Relaxed point defects in CsSrCl3 (Pnma)

Each is one defect in a periodic cell, named by the atoms that it adds and removes. Nearby atoms may have rearranged, and its site needn't be the most stable one. Unless it was free, the lattice is the bulk crystal's, which may come from another functional.

One Cl vacancy (Cl35Cs12Sr12, charge +1), relaxed in r2SCAN+rVV10:
59
Lattice="7.9633 0 -7.7741 0 -11.1971 0 -7.9633 0 -15.5482" pbc="T T T"
Cl -1.689 -10.92 -21.055
Cl -1.688 -5.87 -21.055
Cs 0.022 -8.395 -19.483
Cs -0.465 -2.799 -19.253
Cl -3.999 -8.397 -19.059
Cl 1.695 -5.255 -17.84
Cl 1.696 -0.347 -17.837
Cl -2.275 -5.326 -17.213
Cl -2.275 -0.273 -17.213
Cl 0.054 -8.398 -16.034
Cs -4.286 -2.8 -16.004
Cs -3.575 -8.398 -15.632
Sr 0.01 -11.18 -15.518
Sr -7.908 -5.59 -15.495
Sr 0.011 -5.615 -15.518
Cs 3.694 -2.799 -15.529
Sr -7.908 -0.004 -15.494
Cl 0.075 -2.799 -15.115
Cl -7.545 -2.797 -14.854
Cl 2.312 -10.9 -13.853
Cl 2.312 -5.893 -13.854
Cl -5.706 -10.413 -13.785
Cl -5.706 -6.378 -13.788
Cl -1.725 -10.583 -13.272
Cl -1.725 -6.213 -13.273
Cl -3.604 -2.799 -12.595
Cl 4.041 -2.797 -12.112
Cs 0.527 -8.396 -11.754
Sr -4.003 -5.429 -11.765
Sr -4.004 -0.17 -11.765
Sr 4.039 -5.574 -11.572
Cs -0.126 -2.796 -11.634
Sr 4.04 -0.02 -11.571
Cl 4.019 -8.396 -11.207
Cl 1.653 -5.271 -10.049
Cl 1.656 -0.324 -10.045
Cl -2.443 -5.362 -9.414
Cl -2.445 -0.231 -9.413
Cl 5.69 -5.103 -9.308
Cl 5.69 -0.493 -9.307
Cl -0.222 -8.396 -8.337
Sr -0.062 -11.179 -7.807
Sr -0.062 -5.612 -7.807
Cs 3.535 -2.797 -7.818
Cs 4.341 -8.396 -7.674
Cl -0.089 -2.797 -7.407
Cs -3.609 -8.396 -7.348
Cl 2.277 -10.832 -6.211
Cl 2.277 -5.96 -6.212
Cl -1.641 -10.848 -5.463
Cl -1.641 -5.944 -5.463
Cl 3.983 -2.798 -4.296
Cs 0.36 -8.396 -3.958
Sr 3.939 -11.189 -3.934
Sr 3.939 -5.605 -3.934
Cs -0.323 -2.797 -3.844
Cl 1.669 -5.246 -2.26
Cl 1.67 -0.35 -2.258
Cl -0.175 -8.396 -0.515

One Cl vacancy (Cl35Cs12Sr12, charge -1), relaxed in r2SCAN+rVV10:
59
Lattice="7.9633 0 -7.7741 0 -11.1971 0 -7.9633 0 -15.5482" pbc="T T T"
Cl 0.049 -2.799 -22.942
Cl -1.639 -10.786 -21.075
Cl -1.637 -6.001 -21.074
Cs 0.307 -8.395 -19.43
Sr -3.94 -5.575 -19.425
Cs -0.238 -2.805 -19.43
Sr -3.94 -0.02 -19.426
Cl -4.01 -8.396 -18.923
Cl 1.576 -5.29 -17.894
Cl 1.57 -0.32 -17.898
Cl -2.345 -5.112 -17.128
Cl -2.346 -0.479 -17.127
Cl -0.307 -8.395 -15.961
Cs 3.577 -2.803 -15.866
Sr -0.004 -5.592 -15.559
Sr -0.002 0 -15.562
Cs -3.734 -8.406 -15.39
Cs -4.189 -2.797 -15.271
Cl 0.186 -2.795 -15.059
Cl -5.619 -10.994 -13.991
Cl 2.344 -10.74 -14.009
Cl 2.345 -6.041 -14.01
Cl -5.616 -5.807 -13.995
Cl -1.651 -11.069 -13.256
Cl -1.641 -5.719 -13.247
Cl 4.088 -2.796 -12.293
Cs 0.183 -8.401 -11.771
Cl -4.024 -2.802 -11.8
Sr 3.945 -11.191 -11.71
Sr 3.945 -5.599 -11.708
Sr -3.989 -10.868 -11.589
Sr -3.984 -5.929 -11.593
Cs -0.517 -2.795 -11.565
Cl 3.766 -8.395 -11.124
Cl 1.656 -5.109 -10.062
Cl 1.655 -0.48 -10.064
Cl 5.608 -5.231 -9.398
Cl 5.607 -0.365 -9.4
Cl -2.293 -5.252 -9.334
Cl -2.293 -0.35 -9.335
Cl 0.083 -8.396 -8.198
Cs 3.631 -2.798 -7.903
Sr 0.037 -5.58 -7.752
Sr 0.035 -0.015 -7.752
Cs -3.503 -8.392 -7.71
Cs 4.377 -8.396 -7.705
Cl 0.177 -2.797 -7.145
Cl 2.403 -10.809 -6.197
Cl 2.404 -5.984 -6.196
Cl -1.607 -10.802 -5.439
Cl -1.606 -5.988 -5.439
Cl 4.182 -2.797 -4.497
Cs 0.467 -8.396 -4.045
Cs -0.438 -2.796 -3.733
Cl 1.604 -5.26 -2.394
Cl 1.607 -0.335 -2.39
Cl -0.064 -8.397 -0.577
Sr 0.013 -11.192 -0.045
Sr 0.015 -5.603 -0.045

One Cl vacancy (Cl35Cs12Sr12, atomic moments summing to 0.1 μB), relaxed in r2SCAN+rVV10:
59
Lattice="7.9633 0 -7.7741 0 -11.1971 0 -7.9633 0 -15.5482" pbc="T T T"
Cl 0.139 -2.802 -22.779
Cl -1.641 -10.803 -21.032
Cl -1.641 -5.991 -21.032
Cs 0.37 -8.396 -19.553
Sr -3.976 -5.595 -19.435
Sr -3.975 -0.008 -19.437
Cs -0.353 -2.806 -19.327
Cl -4.078 -8.4 -18.934
Cl 1.658 -5.253 -17.871
Cl 1.658 -0.372 -17.864
Cl -2.325 -5.21 -17.14
Cl -2.324 -0.392 -17.142
Cl -0.073 -8.404 -16.096
Cs 3.612 -2.81 -15.693
Sr 0.022 -5.61 -15.562
Cs -4.345 -2.798 -15.631
Sr 0.02 -0.001 -15.558
Cs -3.56 -8.405 -15.49
Cl 0.115 -2.806 -15.051
Cl -5.616 -10.78 -13.978
Cl 2.344 -10.792 -13.957
Cl -5.614 -6.024 -13.983
Cl 2.345 -6.006 -13.957
Cl -1.63 -10.807 -13.262
Cl -1.624 -6.008 -13.267
Cl 4.08 -2.801 -12.224
Cl -3.915 -2.803 -12.111
Cs 0.406 -8.405 -11.755
Sr -3.977 -11.096 -11.668
Sr -3.97 -5.701 -11.677
Sr 3.98 -5.598 -11.656
Sr 3.98 -0.005 -11.658
Cs -0.404 -2.798 -11.579
Cl 3.885 -8.4 -11.109
Cl 1.639 -5.179 -10.071
Cl 1.639 -0.417 -10.071
Cl -2.335 -5.247 -9.383
Cl 5.628 -5.178 -9.363
Cl -2.339 -0.365 -9.378
Cl 5.629 -0.426 -9.365
Cl -0.073 -8.4 -8.293
Cs 3.57 -2.802 -7.866
Sr -0.003 -5.601 -7.773
Sr -0.005 -0.002 -7.773
Cs -3.588 -8.397 -7.685
Cs 4.367 -8.4 -7.654
Cl 0.059 -2.801 -7.241
Cl 2.333 -10.814 -6.181
Cl 2.333 -5.988 -6.18
Cl -1.648 -10.78 -5.476
Cl -1.647 -6.016 -5.475
Cl 4.121 -2.802 -4.421
Cs 0.391 -8.4 -3.984
Cs -0.407 -2.801 -3.78
Cl 1.647 -5.185 -2.304
Cl 1.649 -0.415 -2.302
Cl -0.12 -8.4 -0.532
Sr 0.005 -5.597 -0.006
Sr 0.005 -0.006 -0.005

One interstitial Cl atom (Cl37Cs12Sr12, charge -1), relaxed in r2SCAN+rVV10:
61
Lattice="7.9633 0 -7.7741 0 -11.1971 0 -7.9633 0 -15.5482" pbc="T T T"
Cl -1.538 -10.961 -21.035
Cl -1.54 -5.837 -21.036
Cs 0.234 -2.8 -19.996
Cl -3.661 -2.799 -19.685
Sr -3.855 -11.196 -19.434
Sr -3.855 -5.599 -19.433
Cl -3.834 -8.398 -19.061
Cs -0.056 -8.398 -19.093
Cl 1.506 -5.261 -17.808
Cl 1.505 -0.338 -17.808
Cl -2.407 -5.502 -16.981
Cl -2.406 -0.097 -16.982
Cs -4.457 -2.8 -16.063
Cs 3.606 -2.8 -15.694
Cl -0.004 -8.398 -15.622
Sr -0.027 -5.559 -15.434
Sr -0.027 -0.04 -15.434
Cs -3.582 -8.399 -15.324
Cl 0.099 -2.8 -14.846
Cl -6.769 -8.399 -14.402
Cl 2.395 -10.909 -13.972
Cl 2.395 -5.888 -13.972
Cl -5.587 -5.168 -13.962
Cl -5.588 -0.432 -13.962
Cl -1.664 -10.871 -13.104
Cl -1.663 -5.926 -13.103
Cl 4.155 -2.8 -12.241
Cs 0.33 -8.399 -11.743
Sr -4.084 -11.178 -11.609
Sr -4.084 -5.619 -11.609
Sr 4.027 -5.584 -11.642
Sr 4.027 -0.017 -11.641
Cl -3.872 -2.8 -11.496
Cs -0.428 -2.8 -11.432
Cl 3.719 -8.399 -11.325
Cl -4.304 -8.398 -11.119
Cl 1.641 -5.224 -10.079
Cl 1.641 -0.376 -10.078
Cl -2.355 -5.417 -9.291
Cl 5.564 -5.199 -9.304
Cl 5.564 -0.402 -9.304
Cl -2.356 -0.183 -9.291
Cl 7.073 -8.398 -9.215
Cl 0.185 -8.398 -8.168
Cs 4.039 -8.397 -7.866
Sr 0.035 -5.573 -7.746
Cs 3.826 -2.8 -7.663
Sr 0.034 -0.026 -7.747
Cs -3.583 -8.398 -7.592
Cl 0.101 -2.8 -7.207
Cl 2.436 -10.959 -6.198
Cl 2.435 -5.837 -6.197
Cl -1.608 -10.757 -5.468
Cl -1.607 -6.038 -5.466
Cs 0.655 -8.398 -4.331
Cs -0.388 -2.8 -3.571
Cl 1.675 -5.415 -2.411
Cl 1.676 -0.184 -2.409
Sr 0.067 -10.835 -0.083
Sr 0.066 -5.961 -0.083
Cl -0.029 -2.801 -0.068

One interstitial Cl atom (Cl37Cs12Sr12, charge +1), loosely relaxed in r2SCAN+rVV10:
61
Lattice="7.9633 0 -7.7741 0 -11.1971 0 -7.9633 0 -15.5482" pbc="T T T"
Cl -1.791 -11.092 -21.194
Cl -1.779 -5.72 -21.174
Cs -0.177 -8.417 -19.864
Cs -0.43 -2.796 -19.45
Cl -3.894 -8.399 -19.056
Cl 1.764 -4.866 -17.777
Cl 1.771 -0.71 -17.791
Cl 2.507 -8.39 -17.714
Cl -2.208 -0.157 -17.26
Cl -2.226 -5.425 -17.241
Cl 0.554 -8.384 -16.407
Cs -4.196 -2.786 -15.983
Cs -3.784 -8.392 -15.565
Sr -7.94 -5.574 -15.567
Sr 0.055 -5.517 -15.562
Cs 3.693 -2.794 -15.591
Sr 0.066 -0.062 -15.572
Cl -7.549 -2.803 -15.045
Cl -0.03 -2.788 -14.912
Cl 2.297 -10.799 -13.885
Cl 2.281 -5.982 -13.868
Cl -5.787 -10.589 -13.791
Cl -5.804 -6.227 -13.765
Cl -1.733 -10.505 -13.446
Cl -1.74 -6.285 -13.435
Cl -3.571 -2.804 -12.612
Cl 3.999 -2.799 -12.187
Sr -3.968 -0.144 -11.757
Cs 0.423 -8.396 -11.65
Sr -3.98 -5.459 -11.741
Sr 3.999 -5.561 -11.605
Sr 3.999 -0.034 -11.614
Cs -0.193 -2.81 -11.467
Cl 3.986 -8.397 -11.255
Cl -3.6 -8.4 -11.236
Cl 1.695 -5.288 -9.984
Cl 1.696 -0.317 -9.993
Cl -2.288 -5.176 -9.475
Cl -2.271 -0.453 -9.5
Cl 5.664 -5.1 -9.363
Cl 5.668 -0.502 -9.376
Cl -0.155 -8.401 -8.24
Cs 4.244 -8.398 -7.78
Sr -0.038 -5.594 -7.757
Sr -0.038 -0.011 -7.766
Cs 3.632 -2.796 -7.726
Cl 0.1 -2.802 -7.254
Cs -3.431 -8.381 -7.2
Cl 2.281 -10.768 -6.177
Cl 2.281 -6.033 -6.169
Cl -1.617 -10.873 -5.421
Cl -1.608 -5.92 -5.403
Cl 3.984 -2.8 -4.186
Sr 3.944 -11.185 -3.934
Cs 0.393 -8.403 -3.946
Sr 3.945 -5.611 -3.927
Cs -0.354 -2.804 -3.774
Cl 1.681 -5.304 -2.279
Cl 1.678 -0.301 -2.29
Cl -0.204 -8.402 -0.428
Sr 0.023 -0.034 -0.028

One interstitial Cl atom (Cl37Cs12Sr12, atomic moments summing to 0.8 μB), loosely relaxed in r2SCAN+rVV10:
61
Lattice="7.9633 0 -7.7741 0 -11.1971 0 -7.9633 0 -15.5482" pbc="T T T"
Cl -1.767 -11.03 -21.163
Cl -1.752 -5.791 -21.139
Cs -0.136 -8.427 -19.662
Cs -0.512 -2.794 -19.439
Cl -3.871 -8.403 -18.996
Cl 1.576 -0.617 -17.873
Cl 1.592 -4.906 -17.84
Cl -2.32 -5.229 -17.188
Cl -2.322 -0.357 -17.188
Cl -0.125 -8.382 -16.099
Cs 3.577 -2.79 -15.7
Sr -7.93 -5.595 -15.557
Sr 0.026 -5.566 -15.567
Sr -7.929 -0.019 -15.567
Sr 0.028 -0.005 -15.575
Cs -3.565 -8.393 -15.462
Cs -4.107 -2.8 -15.468
Cl -7.618 -2.806 -15.085
Cl 0.084 -2.784 -14.969
Cl 2.371 -10.783 -13.977
Cl 2.366 -6.005 -13.97
Cl -5.687 -10.647 -13.879
Cl -5.703 -6.166 -13.857
Cl -1.691 -11.033 -13.3
Cl -1.706 -5.751 -13.3
Cl 4.178 -2.802 -12.262
Cl -3.902 -2.803 -12.034
Cs 0.473 -8.391 -11.873
Cl -3.04 -8.407 -11.688
Sr 4.019 -5.568 -11.677
Sr 4.017 -0.036 -11.681
Sr -4.053 -11.159 -11.591
Sr -4.067 -5.654 -11.571
Cs -0.433 -2.806 -11.537
Cl 3.944 -8.401 -11.238
Cl -5.16 -8.336 -10.219
Cl 1.684 -5.199 -10.077
Cl 1.683 -0.414 -10.081
Cl 5.653 -5.177 -9.378
Cl 5.656 -0.435 -9.388
Cl -2.376 -5.302 -9.298
Cl -2.377 -0.298 -9.304
Cl 0.028 -8.401 -8.359
Cs 4.276 -8.401 -7.783
Sr 0.019 -5.602 -7.789
Cs 3.622 -2.8 -7.843
Sr 0.019 -0.003 -7.794
Cs -3.347 -8.399 -7.363
Cl 0.119 -2.803 -7.277
Cl 2.329 -10.767 -6.196
Cl 2.33 -6.032 -6.193
Cl -1.545 -10.822 -5.422
Cl -1.541 -5.983 -5.414
Cl 3.86 -2.804 -4.379
Cs 0.444 -8.406 -3.944
Sr 3.948 -5.592 -3.894
Sr 3.945 -0.014 -3.899
Cs -0.296 -2.805 -3.802
Cl 1.614 -5.332 -2.33
Cl 1.615 -0.283 -2.335
Cl -0.221 -8.405 -0.453

One interstitial Cs atom (Cl36Cs13Sr12, charge +1), relaxed in r2SCAN+rVV10:
61
Lattice="7.9633 0 -7.7741 0 -11.1971 0 -7.9633 0 -15.5482" pbc="T T T"
Sr 0.009 -5.578 -23.297
Sr 0.009 -0.019 -23.296
Cl -1.396 -11.066 -20.838
Cl -1.396 -5.728 -20.839
Cs 0.037 -2.799 -19.544
Cs 0.388 -8.397 -19.413
Sr -3.87 -5.584 -19.45
Sr -3.87 -0.014 -19.45
Cl -3.556 -2.799 -19.31
Cl 1.645 -5.294 -17.841
Cl 1.645 -0.304 -17.841
Cl -2.532 -10.848 -16.886
Cl -2.533 -5.947 -16.885
Cs -5.193 -8.397 -16.717
Cl 0.396 -8.397 -15.741
Cs -3.986 -2.798 -15.729
Sr 0.021 -5.592 -15.527
Cs 3.621 -2.8 -15.541
Sr 0.022 -0.006 -15.527
Cl -0.315 -2.799 -15.376
Cl -7.448 -2.798 -15.249
Cs -2.708 -8.398 -14.304
Cl -5.517 -10.6 -14
Cl -5.518 -6.195 -14
Cl 2.38 -11.024 -13.936
Cl 2.378 -5.77 -13.935
Cl -1.388 -11.083 -12.989
Cl -1.388 -5.712 -12.989
Cl -4.029 -2.799 -12.247
Cl 4.091 -2.798 -12.08
Cs 0.522 -8.397 -11.601
Sr -3.953 -5.562 -11.622
Sr 4.021 -5.572 -11.608
Sr -3.953 -0.036 -11.622
Sr 4.021 -0.024 -11.608
Cs -0.267 -2.799 -11.501
Cl 4.004 -8.397 -11.264
Cl -3.892 -8.397 -11.104
Cl 1.663 -5.302 -10.033
Cl 1.664 -0.295 -10.033
Cl -2.374 -5.208 -9.3
Cl 5.633 -5.132 -9.285
Cl 5.632 -0.464 -9.285
Cl -2.374 -0.391 -9.299
Cl 7.497 -8.397 -8.189
Cl 0.081 -8.397 -8.037
Cs 3.534 -2.799 -7.868
Cs 4.021 -8.397 -7.766
Sr -0.012 -5.564 -7.751
Sr -0.012 -0.032 -7.752
Cs -3.7 -8.396 -7.59
Cl 0.025 -2.799 -7.272
Cl 2.401 -11.12 -6.193
Cl 2.401 -5.675 -6.193
Cl -1.634 -10.898 -5.451
Cl -1.636 -5.898 -5.452
Cs 0.292 -8.397 -4.243
Cl 3.958 -8.397 -4.236
Cs -0.322 -2.798 -3.743
Cl 1.601 -5.466 -2.402
Cl 1.602 -0.131 -2.402

One interstitial Cs atom (Cl36Cs13Sr12, charge -1), relaxed in r2SCAN+rVV10:
61
Lattice="7.9633 0 -7.7741 0 -11.1971 0 -7.9633 0 -15.5482" pbc="T T T"
Cl -1.773 -10.545 -21.232
Cl -1.784 -6.307 -21.249
Cs -0.006 -2.841 -19.629
Sr -3.88 -5.569 -19.496
Sr -3.877 -0.1 -19.488
Cs 0.08 -8.41 -19.273
Cl -3.941 -8.432 -18.728
Cl 1.657 -5.212 -17.804
Cl 1.649 -0.483 -17.808
Cl -1.992 -4.826 -17.466
Cl -1.991 -0.856 -17.461
Cl -7.353 -8.426 -15.971
Cs 3.729 -2.84 -15.948
Cl -0.785 -8.438 -15.804
Cs -4.003 -10.129 -15.621
Cs -4.018 -6.741 -15.633
Sr 0.046 -5.631 -15.564
Sr 0.053 -0.048 -15.567
Cs -3.596 -2.84 -14.977
Cl 0.401 -2.841 -14.924
Cl 2.263 -10.62 -13.929
Cl 2.246 -6.268 -13.92
Cl -5.984 -5.03 -13.674
Cl -5.972 -0.676 -13.694
Cl -1.812 -5.396 -13.388
Cl -1.803 -0.282 -13.391
Cl 4.212 -2.838 -12.262
Cs 0.1 -8.454 -11.893
Sr 3.97 -5.636 -11.775
Sr 3.974 -0.042 -11.77
Sr -4.077 -10.772 -11.608
Sr -4.072 -6.151 -11.61
Cl -3.874 -2.827 -11.578
Cs -0.477 -2.845 -11.445
Cl 3.874 -8.437 -11.311
Cl 1.753 -0.516 -10.052
Cl -4.883 -8.453 -10.007
Cl 1.755 -5.165 -10.05
Cl 5.627 -5.568 -9.474
Cl 5.629 -0.091 -9.466
Cl -2.242 -5.531 -9.401
Cl -2.242 -0.142 -9.394
Cl 0.256 -8.441 -8.303
Cs 3.777 -2.832 -8.107
Cs 4.169 -8.436 -7.86
Sr 0.082 -5.642 -7.792
Sr 7.928 -5.608 -7.812
Sr 0.082 -0.043 -7.789
Sr 7.933 -0.046 -7.803
Cl 7.308 -2.829 -7.691
Cs -3.237 -8.437 -7.278
Cl 0.21 -2.842 -7.279
Cl 2.322 -10.773 -6.091
Cl 2.315 -6.119 -6.085
Cl -1.517 -10.909 -5.429
Cl -1.519 -5.961 -5.432
Cl 4.165 -2.835 -4.716
Cs 0.468 -8.44 -3.924
Cs -0.304 -2.829 -3.805
Cl 1.724 -5.218 -2.301
Cl 1.726 -0.443 -2.293

One interstitial Cs atom (Cl36Cs13Sr12, atomic moments summing to 0.2 μB), relaxed in r2SCAN+rVV10:
61
Lattice="7.9633 0 -7.7741 0 -11.1971 0 -7.9633 0 -15.5482" pbc="T T T"
Cl -1.468 -5.88 -20.944
Cl -1.348 -11.109 -20.825
Cs 0.103 -2.901 -19.655
Sr -3.866 -0.076 -19.525
Cs 0.189 -8.443 -19.159
Sr -3.706 -5.606 -19.211
Cl 1.679 -5.402 -17.775
Cl 1.568 -0.368 -17.838
Cl -1.96 -4.148 -17.401
Cl -2.457 -10.957 -16.953
Cs -5.176 -8.519 -16.733
Cs -4.246 -2.548 -15.679
Sr -0.202 -5.602 -15.627
Cl 0.402 -8.477 -15.508
Cs 3.648 -2.921 -15.516
Sr 0.043 -0.127 -15.453
Cl -7.653 -2.866 -15.327
Cl 0.223 -2.866 -14.829
Cs -2.751 -8.523 -14.298
Cl 2.485 -11.025 -13.979
Cl -5.523 -10.759 -14.035
Cl -5.607 -6.334 -13.98
Cl 2.275 -5.859 -13.934
Cl -1.477 -5.786 -13.011
Cl -1.442 -0.003 -12.953
Cl -4.154 -2.863 -12.21
Cl 4.271 -2.847 -12.112
Cs 0.597 -8.434 -11.784
Sr -4.01 -5.646 -11.652
Sr 4.011 -5.613 -11.684
Sr -4.012 -0.094 -11.583
Sr 4.081 -0.074 -11.639
Cs -0.342 -2.909 -11.394
Cl 4.058 -8.441 -11.301
Cl -4.013 -8.468 -11.098
Cl 1.656 -0.336 -10.139
Cl 1.715 -5.395 -10.037
Cl -2.347 -5.278 -9.364
Cl 5.609 -5.253 -9.334
Cl 5.577 -0.514 -9.262
Cl -2.429 -0.428 -9.267
Cl 7.459 -8.469 -8.399
Cl 0.027 -8.434 -8.172
Cs 4.015 -8.274 -7.773
Sr 7.952 -5.683 -7.791
Sr 0.024 -5.628 -7.781
Cs 3.552 -2.901 -7.829
Sr 0.006 -0.049 -7.827
Sr 7.922 -0.049 -7.784
Cs -3.745 -8.371 -7.624
Cl 0.018 -2.838 -7.441
Cl 2.411 -11.056 -6.295
Cl 2.307 -5.75 -6.04
Cl -1.667 -5.952 -5.544
Cl -1.518 -10.966 -5.436
Cs 0.347 -8.381 -4.297
Cl 3.904 -8.444 -4.275
Cl 3.817 -2.844 -4.345
Cs -0.101 -2.915 -3.905
Cl 1.663 -0.262 -2.37
Cl 1.664 -5.534 -2.339

One interstitial Sr atom (Cl36Cs12Sr13, charge +2), relaxed in r2SCAN+rVV10:
61
Lattice="7.9633 0 -7.7741 0 -11.1971 0 -7.9633 0 -15.5482" pbc="T T T"
Sr 0.034 -5.654 -23.218
Sr 0.04 -0.006 -23.224
Cl -1.486 -11.123 -20.828
Cl -1.488 -5.724 -20.821
Sr -3.925 -5.657 -19.389
Cs -0.308 -2.824 -19.379
Sr -3.924 -0.009 -19.391
Cs 0.026 -8.417 -19.319
Cl -3.571 -8.431 -18.898
Cl 1.492 -5.452 -17.987
Cl 1.488 -0.174 -18.009
Cl -2.493 -4.795 -16.873
Cl -2.484 -0.852 -16.88
Cs -5.356 -2.832 -16.834
Cl -0.552 -8.414 -15.716
Sr 0.048 -11.175 -15.59
Sr 0.038 -5.651 -15.579
Cs -4.048 -8.397 -15.507
Cs 3.944 -2.82 -15.546
Cl -7.479 -8.429 -15.057
Cl 0.168 -2.813 -15.073
Sr -2.754 -2.802 -14.435
Cl -5.257 -4.949 -14.193
Cl -5.231 -0.687 -14.21
Cl 2.389 -10.932 -14.016
Cl 2.366 -5.91 -13.992
Cl -1.626 -5.332 -13.236
Cl -1.612 -0.278 -13.235
Cl -4.285 -8.405 -12.038
Cl 4.123 -2.832 -11.967
Cs 0.391 -8.423 -11.803
Sr 4.07 -5.629 -11.664
Sr 4.072 -0.034 -11.677
Sr -4.022 -11.176 -11.634
Cl 4.012 -8.43 -11.57
Sr -4.027 -5.634 -11.628
Cl -3.625 -2.807 -11.583
Cs 0.008 -2.823 -11.291
Cl 1.715 -5.542 -10.102
Cl 1.73 -0.113 -10.096
Cl -2.347 -5.58 -9.34
Cl 5.635 -5.636 -9.267
Cl -2.355 -0.041 -9.338
Cl 5.649 -0.029 -9.283
Cl 0.111 -8.428 -8.123
Cs 3.895 -8.438 -8.037
Cs 3.923 -2.824 -7.865
Sr 0.083 -5.643 -7.795
Sr 0.078 -0.018 -7.801
Cl 7.538 -2.829 -7.653
Cl 0.121 -2.831 -7.606
Cs -3.442 -8.409 -7.452
Cl 2.402 -10.914 -6.14
Cl 2.402 -5.957 -6.135
Cl -1.555 -11.052 -5.496
Cl -1.563 -5.81 -5.497
Cl 3.815 -2.834 -4.391
Cs 0.336 -8.432 -4.213
Cs -0.252 -2.829 -4.059
Cl 1.521 -11.116 -2.391
Cl 1.53 -5.757 -2.375

One interstitial Sr atom (Cl36Cs12Sr13), relaxed in r2SCAN+rVV10:
61
Lattice="7.9633 0 -7.7741 0 -11.1971 0 -7.9633 0 -15.5482" pbc="T T T"
Cl -1.627 -10.971 -21.074
Cl -1.596 -5.813 -21.046
Cs 0.11 -8.408 -19.547
Sr -3.917 -5.542 -19.46
Sr -3.918 -0.049 -19.453
Cs -0.35 -2.798 -19.26
Cl 1.364 -5.567 -17.846
Cl 1.345 -0.051 -17.829
Cl -2.301 -5.097 -17.153
Cl -2.285 -0.506 -17.166
Cs -4.723 -8.39 -16.291
Cl -1.147 -8.401 -16.235
Sr -7.937 -5.543 -15.552
Cs 3.697 -2.83 -15.582
Sr -7.942 -0.035 -15.556
Sr -0.006 -11.084 -15.361
Sr -0.019 -5.722 -15.403
Cs -3.981 -2.806 -15.256
Cl -7.494 -2.789 -15.057
Cl 0.158 -2.812 -15.058
Cl 2.607 -11.022 -14.119
Cl 2.534 -5.834 -14.039
Cl -5.693 -6.123 -13.873
Cl -5.745 -10.617 -13.83
Sr -2.124 -8.45 -13.518
Cl -2.168 -0.206 -13.452
Cl -2.024 -5.496 -13.338
Cl 4.32 -2.799 -12.189
Sr 4.136 -5.559 -11.688
Cl -4.408 -2.821 -11.714
Sr 4.133 -0.032 -11.716
Sr -4.21 -5.605 -11.492
Cs -0.468 -2.775 -11.513
Sr -4.236 -0.036 -11.478
Cl 4.558 -8.397 -11.311
Cs 1.208 -8.351 -11.151
Cl -3.777 -8.419 -11.059
Cl 1.772 -5.091 -10.111
Cl 1.778 -0.432 -10.116
Cl -2.313 -5.273 -9.388
Cl 5.705 -5.08 -9.373
Cl 5.718 -0.509 -9.403
Cl -2.32 -0.364 -9.391
Cl 0.065 -8.386 -7.934
Cs 3.61 -2.778 -7.907
Sr 0.079 -5.549 -7.839
Sr 0.071 -0.025 -7.848
Cs 4.351 -8.399 -7.605
Cs -3.435 -8.393 -7.506
Cl 0.067 -2.787 -7.371
Cl 2.42 -10.97 -6.258
Cl 2.437 -5.808 -6.27
Cl -1.47 -10.963 -5.492
Cl -1.485 -5.813 -5.496
Cl 3.964 -2.795 -4.452
Cs 0.349 -8.388 -4.14
Cl 4.053 -8.392 -3.979
Cs -0.116 -2.783 -3.832
Cl 1.671 -5.522 -2.339
Cl 1.68 -0.056 -2.327
Cl -0.216 -8.386 -0.491

One interstitial Sr atom (Cl36Cs12Sr13, charge -2), relaxed in r2SCAN+rVV10:
61
Lattice="7.9633 0 -7.7741 0 -11.1971 0 -7.9633 0 -15.5482" pbc="T T T"
Cl 0.641 -2.904 -21.872
Sr 0.793 -8.496 -21.566
Cl -1.349 -10.538 -21.114
Cl -1.301 -6.356 -21.089
Cs -0.097 -2.797 -18.756
Cs -0.599 -8.415 -18.273
Cl 1.516 -5.563 -17.535
Cl 1.483 -0.031 -17.519
Cl -2.272 -5.438 -17.208
Cl -2.3 -0.2 -17.19
Cs -4.038 -8.427 -16.028
Cs 3.512 -2.833 -15.8
Sr -0.131 -5.625 -15.234
Sr -0.133 -0.016 -15.227
Cl 0.053 -2.824 -15.071
Cl -0.66 -8.419 -14.978
Cs -3.964 -2.851 -15.004
Cl -5.689 -10.954 -14.375
Cl -5.66 -5.974 -14.319
Cl 2.348 -10.793 -13.911
Cl 2.348 -6.049 -13.919
Cl -2.063 -5.38 -13.225
Cl -2.063 -0.268 -13.243
Cl 4.232 -2.815 -12.359
Cs 0.585 -8.417 -11.725
Sr 4.071 -5.564 -11.669
Sr 4.094 -0.063 -11.682
Sr -4.322 -10.716 -11.612
Sr -4.331 -6.262 -11.631
Cl -4.475 -2.693 -11.56
Cl 4.027 -8.412 -11.383
Cs -0.947 -2.813 -11.283
Cl -2.607 -8.459 -10.922
Cl 1.52 -5.213 -10.32
Cl 1.559 -0.408 -10.295
Cl -2.562 -5.351 -9.313
Cl -2.554 -0.3 -9.261
Cl 5.333 -11.153 -9.153
Cl 5.206 -5.614 -9.096
Cs 3.548 -2.786 -8.203
Cl 0.351 -8.409 -8.124
Sr -0.068 -5.623 -7.969
Sr -0.053 0 -7.955
Cl -0.115 -2.813 -7.773
Cs -3.517 -8.423 -7.604
Cs 4.258 -8.416 -7.633
Cl 2.349 -11.162 -6.336
Cl 2.324 -5.634 -6.328
Cl -1.577 -5.964 -5.561
Cl -1.543 -10.849 -5.543
Cl 4.597 -2.803 -4.712
Cs 0.245 -2.849 -4.339
Cs 0.476 -8.38 -4.214
Sr 4.201 -5.548 -4.153
Sr 4.146 -0.079 -4.104
Cl 3.986 -8.41 -3.944
Cl 1.873 -5.496 -2.562
Cl 1.758 -0.013 -2.556
Cl -0.042 -8.155 -0.91
Sr -0.079 -5.032 -0.373
Sr -0.089 -0.836 -0.381
